Relaxed surfaces of Pr3Cu3Sb4 (I-43d)

Miller indices refer to the conventional cell with roughly a = 9.8 Å. A slab's termination, or an adsorbate's site, needn't be the most stable one. Unless it was free, the lattice is the bulk crystal's, which may come from another functional.

A (110) slab with O added as an adsorbate (12 Cu, 1 O, 12 Pr and 16 Sb atoms), relaxed in RPBE with the first 31 atoms held:
41
Lattice="8.5992 0 0 -2.8664 8.1074 0 0 0 29.6024" pbc="T T F"
Sb 5.252 3.556 6.608
Cu -0.847 3.305 7.385
Sb 0.952 1.372 7.482
Cu 3.61 1.704 7.715
Pr 2.19 4.365 7.665
Pr -2.135 6.098 8.302
Sb 1.07 7.379 8.743
Pr 6.293 1.616 9.276
Cu 3.557 6.607 9.335
Sb -0.081 4.088 10.013
Sb 4.273 4.096 10.11
Pr 2.206 1.579 10.756
Cu -0.681 6.637 10.891
Sb 5.333 7.553 11.1
Cu -0.674 2.068 11.797
Pr 2.113 6.062 11.847
Sb 5.284 1.437 12.439
Pr 6.458 4.615 12.646
Cu 3.585 3.581 12.703
Sb 0.97 3.358 13.548
Sb -0.464 7.412 13.554
Cu 2.152 7.635 14.4
Pr 7.891 0.561 14.456
Sb 3.851 5.491 14.663
Pr 3.546 2.009 15.255
Cu -2.107 6.122 15.306
Sb 6.766 3.499 16.003
Cu 0.753 2.583 16.212
Pr 0.773 5.632 16.347
Sb 5.706 0.042 16.992
Sb 1.352 0.034 17.089
Cu 5.042 2.501 17.755
Pr 4.987 5.721 17.888
Sb 2.597 3.492 18.152
Cu 1.935 5.861 19.228
Pr -0.224 2.235 19.266
Pr 3.166 0.503 19.665
Sb -0.678 5.492 19.705
Cu -2.462 7.437 20.099
Sb 3.525 7.75 20.127
O 1.218 1.154 20.573

A (110) slab with O added as an adsorbate (12 Cu, 1 O, 12 Pr and 16 Sb atoms), relaxed in RPBE with the first 31 atoms held:
41
Lattice="8.5992 0 0 -2.8664 8.1074 0 0 0 29.6024" pbc="T T F"
Sb 5.252 3.556 6.608
Cu -0.847 3.305 7.385
Sb 0.952 1.372 7.482
Cu 3.61 1.704 7.715
Pr 2.19 4.365 7.665
Pr -2.135 6.098 8.302
Sb 1.07 7.379 8.743
Pr 6.293 1.616 9.276
Cu 3.557 6.607 9.335
Sb -0.081 4.088 10.013
Sb 4.273 4.096 10.11
Pr 2.206 1.579 10.756
Cu -0.681 6.637 10.891
Sb 5.333 7.553 11.1
Cu -0.674 2.068 11.797
Pr 2.113 6.062 11.847
Sb 5.284 1.437 12.439
Pr 6.458 4.615 12.646
Cu 3.585 3.581 12.703
Sb 0.97 3.358 13.548
Sb -0.464 7.412 13.554
Cu 2.152 7.635 14.4
Pr 7.891 0.561 14.456
Sb 3.851 5.491 14.663
Pr 3.546 2.009 15.255
Cu -2.107 6.122 15.306
Sb 6.766 3.499 16.003
Cu 0.753 2.583 16.212
Pr 0.773 5.632 16.347
Sb 5.706 0.042 16.992
Sb 1.352 0.034 17.089
Cu 4.942 2.617 17.682
Pr 4.869 5.679 17.808
Sb 2.456 3.343 18.341
Pr 7.701 1.98 18.947
Cu 2.178 5.808 19.354
Pr 3.815 0.432 19.512
Sb -0.483 5.483 19.645
Cu -2.27 7.416 19.633
O 5.951 1.129 20.25
Sb 3.95 7.3 20.77

A (110) slab with O added as an adsorbate (12 Cu, 1 O, 12 Pr and 16 Sb atoms), relaxed in RPBE with the first 31 atoms held:
41
Lattice="8.5992 0 0 -2.8664 8.1074 0 0 0 29.6024" pbc="T T F"
Sb 5.252 3.556 6.608
Cu -0.847 3.305 7.385
Sb 0.952 1.372 7.482
Cu 3.61 1.704 7.715
Pr 2.19 4.365 7.665
Pr -2.135 6.098 8.302
Sb 1.07 7.379 8.743
Pr 6.293 1.616 9.276
Cu 3.557 6.607 9.335
Sb -0.081 4.088 10.013
Sb 4.273 4.096 10.11
Pr 2.206 1.579 10.756
Cu -0.681 6.637 10.891
Sb 5.333 7.553 11.1
Cu -0.674 2.068 11.797
Pr 2.113 6.062 11.847
Sb 5.284 1.437 12.439
Pr 6.458 4.615 12.646
Cu 3.585 3.581 12.703
Sb 0.97 3.358 13.548
Sb -0.464 7.412 13.554
Cu 2.152 7.635 14.4
Pr 7.891 0.561 14.456
Sb 3.851 5.491 14.663
Pr 3.546 2.009 15.255
Cu -2.107 6.122 15.306
Sb 6.766 3.499 16.003
Cu 0.753 2.583 16.212
Pr 0.773 5.632 16.347
Sb 5.706 0.042 16.992
Sb 1.352 0.034 17.089
Cu 4.912 2.544 17.615
Sb 2.344 3.476 18.303
Pr 5.224 5.31 18.364
Pr 7.677 2.315 18.933
Cu 2.333 6.223 18.941
O 5.603 3.107 19.486
Sb -0.228 6.087 19.591
Cu -2.213 7.75 19.646
Pr 4.134 0.981 19.767
Sb 4.01 7.612 20.602

A (110) slab (12 Cu, 12 Pr and 16 Sb atoms), relaxed in RPBE with the first 31 atoms held:
40
Lattice="8.5992 0 0 -2.8664 8.1074 0 0 0 29.6024" pbc="T T F"
Sb 5.252 3.556 6.608
Cu -0.847 3.305 7.385
Sb 0.952 1.372 7.482
Cu 3.61 1.704 7.715
Pr 2.19 4.365 7.665
Pr -2.135 6.098 8.302
Sb 1.07 7.379 8.743
Pr 6.293 1.616 9.276
Cu 3.557 6.607 9.335
Sb -0.081 4.088 10.013
Sb 4.273 4.096 10.11
Pr 2.206 1.579 10.756
Cu -0.681 6.637 10.891
Sb 5.333 7.553 11.1
Cu -0.674 2.068 11.797
Pr 2.113 6.062 11.847
Sb 5.284 1.437 12.439
Pr 6.458 4.615 12.646
Cu 3.585 3.581 12.703
Sb 0.97 3.358 13.548
Sb -0.464 7.412 13.554
Cu 2.152 7.635 14.4
Pr 7.891 0.561 14.456
Sb 3.851 5.491 14.663
Pr 3.546 2.009 15.255
Cu -2.107 6.122 15.306
Sb 6.766 3.499 16.003
Cu 0.753 2.583 16.212
Pr 0.773 5.632 16.347
Sb 5.706 0.042 16.992
Sb 1.352 0.034 17.089
Cu 4.981 2.559 17.757
Pr 4.857 5.676 17.83
Sb 2.496 3.32 18.368
Pr -0.707 2.037 18.8
Pr 3.627 0.306 19.433
Cu 2.171 5.753 19.38
Sb -0.491 5.435 19.604
Cu -2.288 7.361 19.708
Sb 3.81 7.587 20.49

A (110) slab with CO added as an adsorbate (1 C, 12 Cu, 1 O, 12 Pr and 16 Sb atoms), relaxed in RPBE with the first 31 atoms held:
42
Lattice="8.5992 0 0 -2.8664 8.1074 0 0 0 29.6024" pbc="T T F"
Sb 5.252 3.556 6.608
Cu -0.847 3.305 7.385
Sb 0.952 1.372 7.482
Cu 3.61 1.704 7.715
Pr 2.19 4.365 7.665
Pr -2.135 6.098 8.302
Sb 1.07 7.379 8.743
Pr 6.293 1.616 9.276
Cu 3.557 6.607 9.335
Sb -0.081 4.088 10.013
Sb 4.273 4.096 10.11
Pr 2.206 1.579 10.756
Cu -0.681 6.637 10.891
Sb 5.333 7.553 11.1
Cu -0.674 2.068 11.797
Pr 2.113 6.062 11.847
Sb 5.284 1.437 12.439
Pr 6.458 4.615 12.646
Cu 3.585 3.581 12.703
Sb 0.97 3.358 13.548
Sb -0.464 7.412 13.554
Cu 2.152 7.635 14.4
Pr 7.891 0.561 14.456
Sb 3.851 5.491 14.663
Pr 3.546 2.009 15.255
Cu -2.107 6.122 15.306
Sb 6.766 3.499 16.003
Cu 0.753 2.583 16.212
Pr 0.773 5.632 16.347
Sb 5.706 0.042 16.992
Sb 1.352 0.034 17.089
Pr 4.88 5.665 17.822
Cu 5.059 2.553 17.888
Sb 2.449 3.358 18.267
Pr -0.689 2.085 18.845
Cu 2.169 5.812 19.291
Pr 3.61 0.343 19.47
Sb -0.459 5.421 19.627
Cu -2.254 7.345 19.673
C 5.522 2.404 19.902
Sb 3.887 7.492 20.528
O 4.791 2.546 20.837

A (110) slab with CO added as an adsorbate (1 C, 12 Cu, 1 O, 12 Pr and 16 Sb atoms), relaxed in RPBE with the first 31 atoms held:
42
Lattice="8.5992 0 0 -2.8664 8.1074 0 0 0 29.6024" pbc="T T F"
Sb 5.252 3.556 6.608
Cu -0.847 3.305 7.385
Sb 0.952 1.372 7.482
Cu 3.61 1.704 7.715
Pr 2.19 4.365 7.665
Pr -2.135 6.098 8.302
Sb 1.07 7.379 8.743
Pr 6.293 1.616 9.276
Cu 3.557 6.607 9.335
Sb -0.081 4.088 10.013
Sb 4.273 4.096 10.11
Pr 2.206 1.579 10.756
Cu -0.681 6.637 10.891
Sb 5.333 7.553 11.1
Cu -0.674 2.068 11.797
Pr 2.113 6.062 11.847
Sb 5.284 1.437 12.439
Pr 6.458 4.615 12.646
Cu 3.585 3.581 12.703
Sb 0.97 3.358 13.548
Sb -0.464 7.412 13.554
Cu 2.152 7.635 14.4
Pr 7.891 0.561 14.456
Sb 3.851 5.491 14.663
Pr 3.546 2.009 15.255
Cu -2.107 6.122 15.306
Sb 6.766 3.499 16.003
Cu 0.753 2.583 16.212
Pr 0.773 5.632 16.347
Sb 5.706 0.042 16.992
Sb 1.352 0.034 17.089
Cu 4.991 2.569 17.753
Pr 4.897 5.712 17.892
Sb 2.506 3.328 18.336
Pr -0.713 2.076 18.804
Pr 3.647 0.305 19.43
Cu 2.165 5.725 19.405
Sb -0.503 5.405 19.525
Cu -2.206 7.51 19.894
Sb 3.789 7.54 20.525
C 1.272 0.464 21.295
O 1.483 0.914 22.347

A (110) slab with C added as an adsorbate (1 C, 12 Cu, 12 Pr and 16 Sb atoms), relaxed in RPBE with the first 31 atoms held:
41
Lattice="8.5992 0 0 -2.8664 8.1074 0 0 0 29.6024" pbc="T T F"
Sb 5.252 3.556 6.608
Cu -0.847 3.305 7.385
Sb 0.952 1.372 7.482
Cu 3.61 1.704 7.715
Pr 2.19 4.365 7.665
Pr -2.135 6.098 8.302
Sb 1.07 7.379 8.743
Pr 6.293 1.616 9.276
Cu 3.557 6.607 9.335
Sb -0.081 4.088 10.013
Sb 4.273 4.096 10.11
Pr 2.206 1.579 10.756
Cu -0.681 6.637 10.891
Sb 5.333 7.553 11.1
Cu -0.674 2.068 11.797
Pr 2.113 6.062 11.847
Sb 5.284 1.437 12.439
Pr 6.458 4.615 12.646
Cu 3.585 3.581 12.703
Sb 0.97 3.358 13.548
Sb -0.464 7.412 13.554
Cu 2.152 7.635 14.4
Pr 7.891 0.561 14.456
Sb 3.851 5.491 14.663
Pr 3.546 2.009 15.255
Cu -2.107 6.122 15.306
Sb 6.766 3.499 16.003
Cu 0.753 2.583 16.212
Pr 0.773 5.632 16.347
Sb 5.706 0.042 16.992
Sb 1.352 0.034 17.089
Pr 4.913 5.669 17.834
Cu 5.084 2.615 17.932
Sb 2.524 3.401 18.257
Pr -0.579 2.3 18.894
C 5.814 1.193 19.095
Cu 2.083 5.865 19.255
Pr 3.504 0.471 19.488
Sb -0.556 5.503 19.7
Cu -2.324 7.468 19.669
Sb 3.755 7.721 20.451

A (110) slab with C added as an adsorbate (1 C, 12 Cu, 12 Pr and 16 Sb atoms), relaxed in RPBE with the first 31 atoms held:
41
Lattice="8.5992 0 0 -2.8664 8.1074 0 0 0 29.6024" pbc="T T F"
Sb 5.252 3.556 6.608
Cu -0.847 3.305 7.385
Sb 0.952 1.372 7.482
Cu 3.61 1.704 7.715
Pr 2.19 4.365 7.665
Pr -2.135 6.098 8.302
Sb 1.07 7.379 8.743
Pr 6.293 1.616 9.276
Cu 3.557 6.607 9.335
Sb -0.081 4.088 10.013
Sb 4.273 4.096 10.11
Pr 2.206 1.579 10.756
Cu -0.681 6.637 10.891
Sb 5.333 7.553 11.1
Cu -0.674 2.068 11.797
Pr 2.113 6.062 11.847
Sb 5.284 1.437 12.439
Pr 6.458 4.615 12.646
Cu 3.585 3.581 12.703
Sb 0.97 3.358 13.548
Sb -0.464 7.412 13.554
Cu 2.152 7.635 14.4
Pr 7.891 0.561 14.456
Sb 3.851 5.491 14.663
Pr 3.546 2.009 15.255
Cu -2.107 6.122 15.306
Sb 6.766 3.499 16.003
Cu 0.753 2.583 16.212
Pr 0.773 5.632 16.347
Sb 5.706 0.042 16.992
Sb 1.352 0.034 17.089
Cu 4.976 2.638 17.747
Pr 4.848 5.745 17.937
Sb 2.399 3.426 18.347
Pr 7.919 1.562 18.972
C -1.77 7.881 19.295
Cu 1.924 5.845 19.402
Pr 3.505 0.527 19.47
Sb -0.805 5.722 19.573
Cu 5.607 7.074 20.555
Sb 3.22 7.548 20.993

A (110) slab with C added as an adsorbate (1 C, 12 Cu, 12 Pr and 16 Sb atoms), relaxed in RPBE with the first 31 atoms held:
41
Lattice="8.5992 0 0 -2.8664 8.1074 0 0 0 29.6024" pbc="T T F"
Sb 5.252 3.556 6.608
Cu -0.847 3.305 7.385
Sb 0.952 1.372 7.482
Cu 3.61 1.704 7.715
Pr 2.19 4.365 7.665
Pr -2.135 6.098 8.302
Sb 1.07 7.379 8.743
Pr 6.293 1.616 9.276
Cu 3.557 6.607 9.335
Sb -0.081 4.088 10.013
Sb 4.273 4.096 10.11
Pr 2.206 1.579 10.756
Cu -0.681 6.637 10.891
Sb 5.333 7.553 11.1
Cu -0.674 2.068 11.797
Pr 2.113 6.062 11.847
Sb 5.284 1.437 12.439
Pr 6.458 4.615 12.646
Cu 3.585 3.581 12.703
Sb 0.97 3.358 13.548
Sb -0.464 7.412 13.554
Cu 2.152 7.635 14.4
Pr 7.891 0.561 14.456
Sb 3.851 5.491 14.663
Pr 3.546 2.009 15.255
Cu -2.107 6.122 15.306
Sb 6.766 3.499 16.003
Cu 0.753 2.583 16.212
Pr 0.773 5.632 16.347
Sb 5.706 0.042 16.992
Sb 1.352 0.034 17.089
Cu 4.973 2.531 17.758
Pr 4.886 5.692 17.91
Sb 2.447 3.147 18.35
Pr 7.778 2.04 18.952
C 1.434 1.113 19.164
Pr 3.745 0.203 19.525
Sb -0.51 5.44 19.629
Cu 2.189 5.509 19.58
Cu -2.162 7.515 19.973
Sb 3.896 7.381 20.583

A (110) slab with C added as an adsorbate (1 C, 12 Cu, 12 Pr and 16 Sb atoms), relaxed in RPBE with the first 31 atoms held:
41
Lattice="8.5992 0 0 -2.8664 8.1074 0 0 0 29.6024" pbc="T T F"
Sb 5.252 3.556 6.608
Cu -0.847 3.305 7.385
Sb 0.952 1.372 7.482
Cu 3.61 1.704 7.715
Pr 2.19 4.365 7.665
Pr -2.135 6.098 8.302
Sb 1.07 7.379 8.743
Pr 6.293 1.616 9.276
Cu 3.557 6.607 9.335
Sb -0.081 4.088 10.013
Sb 4.273 4.096 10.11
Pr 2.206 1.579 10.756
Cu -0.681 6.637 10.891
Sb 5.333 7.553 11.1
Cu -0.674 2.068 11.797
Pr 2.113 6.062 11.847
Sb 5.284 1.437 12.439
Pr 6.458 4.615 12.646
Cu 3.585 3.581 12.703
Sb 0.97 3.358 13.548
Sb -0.464 7.412 13.554
Cu 2.152 7.635 14.4
Pr 7.891 0.561 14.456
Sb 3.851 5.491 14.663
Pr 3.546 2.009 15.255
Cu -2.107 6.122 15.306
Sb 6.766 3.499 16.003
Cu 0.753 2.583 16.212
Pr 0.773 5.632 16.347
Sb 5.706 0.042 16.992
Sb 1.352 0.034 17.089
Cu 5.017 2.474 17.853
Pr 4.692 5.588 17.912
Sb 2.484 3.088 18.313
C 2.49 6.749 18.652
Pr -0.652 2.296 18.876
Cu 1.33 5.229 19.185
Pr 3.53 0.097 19.511
Cu -2.441 7.478 19.576
Sb -1.078 5.326 20.102
Sb 3.673 7.63 20.423
